Relaxed surfaces of NaPt2Fe (Pnma)

Miller indices refer to the conventional cell with roughly a = 7.4 Å, b = 7.0 Å, c = 5.5 Å. A slab's termination, or an adsorbate's site, needn't be the most stable one. Unless it was free, the lattice is the bulk crystal's, which may come from another functional.

A (101) slab (24 Fe, 24 Na and 48 Pt atoms), relaxed in r2SCAN:
96
Lattice="11.3822 0 0 -2.8669 11.1101 0 0 0 26.8709" pbc="T T F"
Na 7.202 0.945 7.17
Na 0.077 6.5 7.17
Na 1.472 1.375 7.362
Na 5.73 6.93 7.362
Pt 5.934 3.791 8.012
Pt -1.191 9.346 8.012
Fe 10.461 3.162 8.15
Fe 3.336 8.717 8.15
Pt 4.44 1.65 8.257
Pt 8.698 7.205 8.257
Fe 3.586 3.928 8.818
Fe 7.843 9.483 8.818
Pt 9.904 0.816 8.857
Pt 2.779 6.371 8.857
Pt 1.134 4.16 8.997
Pt 5.392 9.715 8.997
Pt 8.216 3.016 9.073
Pt 1.092 8.571 9.073
Fe 7.374 5.397 9.165
Fe 0.25 10.952 9.165
Pt 9.914 5.154 9.554
Pt 2.79 10.71 9.554
Pt 0.784 0.045 10.083
Pt 5.041 5.6 10.083
Fe 7.757 0.826 10.168
Fe 0.633 6.381 10.168
Pt 2.567 2.07 10.303
Pt 6.825 7.625 10.303
Na 5.518 2.706 10.697
Na -1.607 8.261 10.697
Na -0.6 2.602 10.937
Na 3.657 8.157 10.937
Na 2.478 4.667 11.659
Na 6.736 10.222 11.659
Na 7.916 4.847 11.863
Na 0.792 10.402 11.863
Pt -0.574 5.266 12.196
Pt 3.684 10.821 12.196
Fe 1.314 1.088 12.327
Fe 5.572 6.643 12.327
Pt 8.292 1.757 12.441
Pt 1.167 7.312 12.441
Pt 3.469 2.192 12.959
Pt 7.727 7.747 12.959
Pt 5.163 4.325 13.215
Pt -1.962 9.88 13.215
Fe 5.915 1.85 13.315
Fe -1.21 7.405 13.315
Fe 9.823 3.441 13.556
Fe 2.699 8.996 13.556
Pt 10.575 0.966 13.656
Pt 3.451 6.521 13.656
Pt 0.887 3.098 13.912
Pt 5.145 8.653 13.912
Pt 7.446 3.534 14.43
Pt 0.322 9.089 14.43
Fe 3.042 4.202 14.544
Fe 7.3 9.757 14.544
Pt 4.93 0.025 14.675
Pt 9.187 5.58 14.675
Na 7.822 0.444 15.007
Na 0.697 5.999 15.007
Na 1.878 0.624 15.212
Na 6.136 6.179 15.212
Na 4.956 2.688 15.934
Na 9.214 8.243 15.934
Na 10.221 2.585 16.174
Na 3.096 8.14 16.174
Pt 1.789 3.221 16.568
Pt 6.046 8.776 16.568
Fe 7.981 4.465 16.702
Fe 0.856 10.02 16.702
Pt 3.572 5.245 16.788
Pt 7.83 10.801 16.788
Pt 5.824 0.136 17.317
Pt -1.301 5.691 17.317
Fe 1.239 5.449 17.705
Fe 5.497 11.004 17.705
Pt 7.522 2.275 17.798
Pt 0.397 7.83 17.798
Pt 3.222 1.13 17.874
Pt 7.479 6.685 17.874
Pt 5.834 4.474 18.014
Pt -1.29 10.029 18.014
Fe 0.77 1.362 18.053
Fe 5.028 6.918 18.053
Pt -0.084 3.641 18.613
Pt 4.173 9.196 18.613
Fe 5.277 2.129 18.721
Fe -1.847 7.684 18.721
Pt 9.804 1.499 18.859
Pt 2.68 7.054 18.859
Na 2.884 3.916 19.509
Na 7.141 9.471 19.509
Na 8.537 4.346 19.701
Na 1.412 9.901 19.701

A (010) slab (16 Fe, 16 Na and 32 Pt atoms), relaxed in r2SCAN with the first 24 atoms held:
64
Lattice="7.3273 0 0 0 10.5696 0 0 0 28.8082" pbc="T T F"
Pt 1.369 2.108 12.244
Pt 1.369 7.393 12.244
Pt 4.962 0.453 12.305
Pt 4.962 5.738 12.305
Pt 2.365 4.633 13.004
Pt 2.365 9.918 13.004
Pt 5.958 2.978 13.065
Pt 5.958 8.263 13.065
Na 7.119 0.524 14.354
Fe 0.776 3.198 14.408
Fe 4.44 4.481 14.4
Na 7.119 5.809 14.354
Fe 0.776 8.483 14.408
Fe 4.44 9.765 14.4
Na 3.455 1.87 14.454
Na 3.455 7.155 14.454
Pt 2.295 4.701 15.744
Pt 2.295 9.985 15.744
Pt 6.029 3.046 15.804
Pt 6.029 8.33 15.804
Pt 1.298 1.941 16.503
Pt 1.298 7.226 16.503
Pt 5.033 0.286 16.564
Pt 5.033 5.571 16.564
Na 3.85 2.221 7.653
Na 3.85 7.505 7.653
Pt 6.5 0.677 8.76
Fe 1.507 4.62 8.788
Pt 6.5 5.962 8.76
Fe 1.507 9.905 8.788
Pt 6.357 3.371 8.919
Pt 4.065 4.917 8.932
Pt 6.357 8.656 8.919
Pt 4.065 10.202 8.932
Pt 1.396 2.017 9.401
Pt 1.396 7.302 9.401
Fe 2.898 0.55 10.876
Fe 6.581 1.886 10.907
Fe 2.898 5.835 10.876
Fe 6.581 7.171 10.907
Na 3.924 3.134 11.012
Na 3.924 8.419 11.012
Na 0.122 4.593 11.279
Na 0.122 9.878 11.279
Na 3.785 3.086 17.529
Na 3.785 8.371 17.529
Na 0.26 4.545 17.797
Na 0.26 9.83 17.797
Fe 2.917 0.508 17.901
Fe 6.562 1.844 17.933
Fe 2.917 5.793 17.901
Fe 6.562 7.129 17.933
Pt 5.06 0.377 19.408
Pt 5.06 5.662 19.408
Pt 0.402 2.762 19.876
Pt 2.694 4.308 19.89
Pt 0.402 8.047 19.876
Pt 2.694 9.593 19.89
Pt 2.836 1.717 20.048
Fe 5.171 3.059 20.02
Pt 2.836 7.002 20.048
Fe 5.171 8.344 20.02
Na 0.186 0.174 21.155
Na 0.186 5.458 21.155

A (011) slab (16 Fe, 16 Na and 32 Pt atoms), relaxed in r2SCAN with the first 28 atoms held:
64
Lattice="7.3273 0 0 0 8.7101 0 0 0 30.7828" pbc="T T F"
Pt 2.365 2.37 11.797
Pt 1.298 6.725 11.797
Fe 4.44 3.4 12.751
Fe 6.551 7.755 12.751
Pt 5.958 1.433 13.163
Pt 5.033 5.788 13.163
Pt 1.369 0.256 13.374
Pt 2.295 4.611 13.374
Fe 0.776 2.644 13.786
Fe 2.888 6.999 13.786
Pt 6.029 3.674 14.74
Pt 4.962 8.029 14.74
Na 3.455 1.889 14.88
Na 0.208 6.244 14.88
Na 7.119 1.008 15.902
Na 3.872 5.363 15.902
Pt 1.298 3.578 16.043
Pt 2.365 7.933 16.043
Fe 4.44 0.254 16.997
Fe 6.551 4.609 16.997
Pt 5.033 2.642 17.409
Pt 5.958 6.997 17.409
Pt 2.295 1.465 17.62
Pt 1.369 5.82 17.62
Fe 2.888 3.852 18.032
Fe 0.776 8.207 18.032
Pt 6.029 0.528 18.986
Pt 4.962 4.883 18.986
Na 3.493 2.599 6.941
Na 0.171 6.954 6.941
Pt 1.068 0.907 7.93
Pt 2.596 5.261 7.93
Fe 6.397 2.204 8.391
Fe 4.595 6.559 8.39
Pt 5.047 0.218 8.932
Pt 5.945 4.573 8.932
Pt 1.211 3.349 9.027
Pt 2.453 7.704 9.027
Fe 2.904 1.495 9.514
Fe 0.76 5.851 9.514
Pt 4.98 2.455 10.511
Pt 6.012 6.81 10.511
Na 0.194 0.681 10.638
Na 3.47 5.036 10.638
Na 7.135 4.164 11.647
Na 3.856 8.519 11.647
Na 0.193 3.088 19.136
Na 3.471 7.443 19.136
Na 3.857 2.217 20.145
Na 7.133 6.572 20.145
Pt 1.315 0.443 20.272
Pt 2.348 4.798 20.272
Fe 6.568 1.402 21.269
Fe 4.423 5.757 21.269
Pt 6.116 3.903 21.755
Pt 4.874 8.258 21.756
Pt 1.383 2.68 21.851
Pt 2.28 7.035 21.851
Fe 2.732 0.693 22.392
Fe 0.931 5.048 22.392
Pt 4.731 1.991 22.853
Pt 6.259 6.346 22.853
Na 7.156 0.298 23.842
Na 3.834 4.654 23.841

A (001) slab (16 Fe, 16 Na and 32 Pt atoms), relaxed in r2SCAN:
64
Lattice="7.3273 0 0 0 13.998 0 0 0 24.1065" pbc="T T F"
Na 7.254 1.864 7.154
Na 7.254 8.863 7.154
Fe 2.946 5.245 7.454
Fe 2.946 12.244 7.454
Pt 5.069 4.075 7.927
Pt 4.931 6.668 7.876
Pt 5.069 11.074 7.927
Pt 4.931 13.667 7.876
Fe 4.423 1.9 8.644
Na 0.213 5.417 8.594
Fe 4.423 8.899 8.644
Na 0.213 12.416 8.594
Pt 2.397 0.397 8.717
Pt 2.294 3.181 8.724
Pt 2.397 7.396 8.717
Pt 2.294 10.18 8.724
Fe 0.703 1.724 10.023
Fe 0.703 8.723 10.023
Pt 6.038 3.21 10.244
Na 3.817 5.261 10.199
Pt 6.038 10.209 10.244
Na 3.817 12.26 10.199
Pt 5.874 0.484 10.265
Pt 5.874 7.483 10.265
Pt 1.399 6.642 11.245
Pt 1.399 13.641 11.245
Pt 1.269 3.894 11.267
Pt 1.269 10.893 11.267
Na 3.453 1.879 11.353
Fe 6.548 5.382 11.352
Na 3.453 8.878 11.353
Fe 6.548 12.381 11.352
Na 7.117 1.733 12.753
Fe 2.884 5.229 12.754
Pt 4.933 6.717 12.839
Na 7.117 8.732 12.753
Fe 2.884 12.228 12.754
Pt 4.933 13.716 12.839
Pt 5.062 3.969 12.862
Pt 5.062 10.968 12.862
Pt 2.21 3.128 13.841
Pt 2.21 10.127 13.841
Pt 2.374 0.402 13.863
Na 0.153 5.35 13.907
Pt 2.374 7.401 13.863
Na 0.153 12.349 13.907
Fe 4.366 1.888 14.083
Fe 4.366 8.887 14.083
Pt 5.958 0.431 15.382
Pt 6.061 3.215 15.389
Pt 5.958 7.43 15.382
Pt 6.061 10.214 15.389
Fe 0.759 1.712 15.463
Na 3.876 5.194 15.512
Fe 0.759 8.711 15.463
Na 3.876 12.193 15.512
Pt 1.267 3.943 16.231
Pt 1.405 6.536 16.18
Pt 1.267 10.942 16.231
Pt 1.405 13.535 16.18
Fe 6.61 5.366 16.653
Fe 6.61 12.365 16.653
Na 3.591 1.748 16.952
Na 3.591 8.747 16.952
